Orthorhombic Na4Be4AsP3 from first principles

This crystal was derived from NaBeP (P63/mmc; itself a constructed crystal) by replacing 25% of the P by As in an ordered pattern.

Method
r2SCAN: meta-GGA DFT, gave the structure
HSE06: hybrid DFT, relaxed for itself
PBEsol: plane-wave DFT, relaxed for itself

Computing times, on virtual CPUs of a shared AMD EPYC server
Method | k-points | One run
r2SCAN | 7×7×7 | 1.9 min on 1 CPU
PBEsol | 7×7×7 | 78 s on 1 CPU
HSE06 | 4×4×4 | 85 s on 2 CPUs
One run is the wall time to compute the 12-atom cell from scratch, at fixed geometry with those k-points, plus any analysis of its bands, orbitals and charges, which differs between methods. Semilocal runs correct the energies, forces and stresses of HSE06 for a coarse k-mesh, and a single run's time leaves them out.

The formation energy's elemental references include orthorhombic P. The HSE06 k-mesh is coarse, which can put its gap about 0.05 eV off.

Properties
Band gap (eV): r2SCAN gives 1.58, HSE06 gives 1.94, PBEsol gives 1.16
Formation energy (eV/atom): r2SCAN gives −0.572, HSE06 gives −0.526, PBEsol gives −0.431
Volume per atom (Å³): r2SCAN gives 17.46, HSE06 gives 17.49, PBEsol gives 17.28
Mean static permittivity: r2SCAN gives 10.4
Bulk modulus (GPa): HSE06 gives 53, PBEsol gives 52
Harmonic-mean hole mass (m_e): r2SCAN gives 0.40, HSE06 gives 0.39, PBEsol gives 0.39

In r2SCAN the gap is nearly direct in this ordered cell; the valence edge is mainly As p and P p; the conduction edge is mainly Na s and Be p.

Stability
At 0 K, r2SCAN finds no imaginary vibration at the zone centre. Its r2SCAN energy of mixing from NaBeP and NaBeAs in the P63/mmc structure is +3 meV/atom.

Structure
The crystal is orthorhombic, Imm2 (No. 44), with a = 3.712 Å, b = 17.551 Å, c = 6.430 Å. Its sites are Be 4d (0, 0.2498, 0.667), 2a (0, 0, 0.326), 2b (0, 1/2, 0.341); Na 4d (0, 0.1261, 0.001), 4d (0, 0.3742, 0.999); As 2a (0, 0, 0.667); P 2b (1/2, 0, 0.167), 4d (0, 0.2499, 0.333).